Relaxed structures: Pmmn Cu3Sn(001) on R-3m Sb(0001)

4 cells of Cu3Sn(001) on 6 of Sb(0001), with [100] along [1-210]; the film is strained by +3.0% and +1.1% in the plane and −2.5% along its normal. The learned potential PET-MAD placed the film on the substrate, for up to three pairs of terminations. DFT then relaxed up to 6 Å on each side of the interface, with the rest of the substrate held and the rest of the film rigid, and the same atoms of each slab alone.

The interface (72 Cu, 48 Sb and 24 Sn atoms), relaxed in r2SCAN+rVV10:
144
Lattice="4.3296 0 0 0 22.4975 0 0 0 40.96" pbc="T T F"
Sb 0.001 0.005 6.734
Sb 2.166 3.755 6.734
Sb 0.001 7.504 6.734
Sb 2.166 11.254 6.734
Sb 0.001 15.004 6.734
Sb 2.166 18.753 6.734
Sb 2.168 1.255 8.235
Sb 0.003 5.004 8.235
Sb 2.168 8.754 8.235
Sb 0.003 12.503 8.235
Sb 2.168 16.253 8.235
Sb 0.003 20.003 8.235
Sb 0.005 2.503 10.555
Sb 2.17 6.253 10.555
Sb 0.005 10.002 10.555
Sb 2.17 13.752 10.555
Sb 0.005 17.502 10.555
Sb 2.17 21.251 10.555
Sb 0 0 12.044
Sb 2.165 3.75 12.044
Sb 0 7.499 12.044
Sb 2.165 11.249 12.044
Sb 0 14.998 12.044
Sb 2.165 18.748 12.044
Sb 2.165 1.25 14.307
Sb 0 5 14.307
Sb 2.165 8.749 14.307
Sb 0 12.499 14.307
Sb 2.165 16.248 14.307
Sb 0 19.998 14.307
Sb 4.329 2.528 15.806
Sb 0.001 9.988 15.826
Sb 0.001 17.499 15.822
Sb 2.165 6.238 15.869
Sb 2.163 13.75 15.858
Sb 2.165 21.263 15.868
Sb 0.001 7.503 17.866
Sb 2.165 11.096 18.075
Sb 2.167 18.701 18.067
Sb 0.005 0.362 18.314
Sb 2.168 3.766 18.377
Sb 0 15.066 19.2
Sb 0.002 20.185 19.222
Sb 2.165 8.631 19.579
Sb 0.004 5.22 19.702
Sb 4.329 12.179 19.687
Sb 2.171 1.302 20.19
Sb 2.163 16.941 20.538
Sn 0.004 8.961 21.934
Sn 0.006 14.478 22.096
Sn 4.321 20.163 22.078
Sn 4.329 3.297 22.155
Cu 0.004 6.115 22.229
Cu 0.005 11.701 22.243
Cu 4.322 0.482 22.34
Cu 4.326 17.383 22.261
Cu 2.162 1.881 22.848
Cu 2.169 7.428 22.79
Cu 2.159 18.756 22.806
Cu 2.158 21.605 22.808
Cu 2.167 4.76 22.89
Cu 2.169 10.367 22.86
Cu 2.17 13.077 22.894
Cu 2.172 15.823 22.963
Cu 0.005 7.563 24.277
Cu 0.006 10.27 24.328
Cu 0.009 1.879 24.445
Cu 0.005 4.729 24.394
Cu 0.005 13.085 24.392
Cu 0.008 15.929 24.379
Cu 0.008 18.763 24.377
Cu 0.009 21.544 24.396
Cu 2.173 3.288 25.027
Cu 2.171 8.89 24.972
Cu 2.173 20.16 25.019
Sn 2.175 0.448 25.135
Sn 2.17 6.131 25.148
Cu 2.17 14.503 25.104
Sn 2.173 17.353 25.137
Sn 2.171 11.685 25.154
Sn 0.007 3.301 26.715
Sn 0.007 8.902 26.671
Sn 0.006 14.526 26.709
Sn 0.007 20.151 26.699
Cu 0.009 0.474 26.844
Cu 0.006 6.097 26.842
Cu 0.009 17.342 26.844
Cu 0.006 11.709 26.852
Cu 2.172 1.867 27.497
Cu 2.171 4.695 27.494
Cu 2.172 7.492 27.497
Cu 2.171 10.319 27.494
Cu 2.172 13.116 27.497
Cu 2.171 15.944 27.494
Cu 2.172 18.74 27.497
Cu 2.171 21.568 27.494
Cu 0.007 1.883 28.983
Cu 0.006 4.678 28.983
Cu 0.007 7.508 28.983
Cu 0.006 10.303 28.983
Cu 0.007 13.132 28.983
Cu 0.006 15.927 28.983
Cu 0.007 18.756 28.983
Cu 0.006 21.551 28.983
Cu 2.171 3.281 29.655
Cu 2.171 8.906 29.655
Cu 2.171 14.53 29.655
Cu 2.171 20.154 29.655
Sn 2.171 0.469 29.784
Sn 2.171 6.093 29.784
Sn 2.171 11.717 29.784
Sn 2.171 17.342 29.784
Sn 0.007 3.28 31.334
Sn 0.007 8.905 31.334
Sn 0.007 14.529 31.334
Sn 0.007 20.154 31.334
Cu 0.005 0.469 31.489
Cu 0.005 6.094 31.489
Cu 0.005 11.718 31.489
Cu 0.005 17.342 31.489
Cu 2.172 1.806 32.084
Cu 2.171 4.753 32.084
Cu 2.172 7.431 32.084
Cu 2.171 10.378 32.084
Cu 2.172 13.055 32.084
Cu 2.171 16.002 32.084
Cu 2.172 18.679 32.084
Cu 2.171 21.626 32.084
Cu 0.006 1.884 33.633
Cu 0.007 4.676 33.631
Cu 0.006 7.508 33.633
Cu 0.007 10.301 33.631
Cu 0.006 13.133 33.633
Cu 0.007 15.925 33.631
Cu 0.006 18.757 33.633
Cu 0.007 21.549 33.631
Cu 2.171 3.279 34.065
Cu 2.171 8.903 34.065
Cu 2.171 14.528 34.065
Cu 2.171 20.152 34.065
Sn 2.169 0.47 34.48
Sn 2.169 6.094 34.48
Sn 2.169 11.719 34.48
Sn 2.169 17.343 34.48

The strained slab of Pmmn Cu3Sn(001) alone (72 Cu and 24 Sn atoms), relaxed in r2SCAN+rVV10:
96
Lattice="4.3296 0 0 0 22.4975 0 0 0 25.6" pbc="T T F"
Sn 0.01 3.275 6.545
Sn 0.01 8.899 6.545
Sn 0.01 14.524 6.545
Sn 0.01 20.148 6.545
Cu 0.01 0.462 7.034
Cu 0.01 6.087 7.034
Cu 0.01 11.711 7.034
Cu 0.01 17.335 7.034
Cu 2.175 1.906 7.432
Cu 2.175 4.644 7.433
Cu 2.175 7.531 7.432
Cu 2.175 10.268 7.433
Cu 2.175 13.155 7.432
Cu 2.175 15.892 7.433
Cu 2.175 18.78 7.432
Cu 2.175 21.517 7.433
Cu 0.01 1.964 8.968
Cu 0.01 4.586 8.968
Cu 0.01 7.588 8.968
Cu 0.01 10.211 8.968
Cu 0.01 13.212 8.968
Cu 0.01 15.835 8.968
Cu 0.01 18.837 8.968
Cu 0.01 21.459 8.968
Cu 2.175 3.275 9.622
Cu 2.175 8.899 9.622
Cu 2.175 14.523 9.622
Cu 2.175 20.148 9.622
Sn 2.175 0.463 9.658
Sn 2.175 6.087 9.658
Sn 2.175 11.712 9.658
Sn 2.175 17.336 9.658
Sn 0.01 3.274 11.303
Sn 0.01 8.898 11.303
Sn 0.01 14.523 11.303
Sn 0.01 20.147 11.303
Cu 0.01 0.462 11.373
Cu 0.01 6.086 11.373
Cu 0.01 11.711 11.373
Cu 0.01 17.335 11.373
Cu 2.176 1.86 12.04
Cu 2.175 4.688 12.037
Cu 2.176 7.485 12.04
Cu 2.175 10.313 12.037
Cu 2.176 13.109 12.04
Cu 2.175 15.937 12.037
Cu 2.176 18.734 12.04
Cu 2.175 21.561 12.037
Cu 0.01 1.876 13.527
Cu 0.01 4.671 13.526
Cu 0.01 7.501 13.527
Cu 0.01 10.296 13.526
Cu 0.01 13.125 13.527
Cu 0.01 15.92 13.526
Cu 0.01 18.75 13.527
Cu 0.01 21.545 13.526
Cu 2.175 3.275 14.199
Cu 2.175 8.899 14.199
Cu 2.175 14.523 14.199
Cu 2.175 20.148 14.199
Sn 2.175 0.462 14.328
Sn 2.175 6.086 14.328
Sn 2.175 11.711 14.328
Sn 2.175 17.335 14.328
Sn 0.011 3.274 15.878
Sn 0.011 8.898 15.878
Sn 0.011 14.522 15.878
Sn 0.011 20.147 15.878
Cu 0.008 0.463 16.032
Cu 0.008 6.087 16.032
Cu 0.008 11.711 16.032
Cu 0.008 17.336 16.032
Cu 2.175 1.8 16.627
Cu 2.174 4.747 16.627
Cu 2.175 7.424 16.627
Cu 2.174 10.371 16.627
Cu 2.175 13.048 16.627
Cu 2.174 15.995 16.627
Cu 2.175 18.673 16.627
Cu 2.174 21.62 16.627
Cu 0.01 1.877 18.176
Cu 0.011 4.67 18.174
Cu 0.01 7.502 18.176
Cu 0.011 10.294 18.174
Cu 0.01 13.126 18.176
Cu 0.011 15.918 18.174
Cu 0.01 18.75 18.176
Cu 0.011 21.543 18.174
Cu 2.175 3.272 18.608
Cu 2.175 8.897 18.608
Cu 2.175 14.521 18.608
Cu 2.175 20.145 18.608
Sn 2.173 0.463 19.024
Sn 2.173 6.087 19.024
Sn 2.173 11.712 19.024
Sn 2.173 17.336 19.024
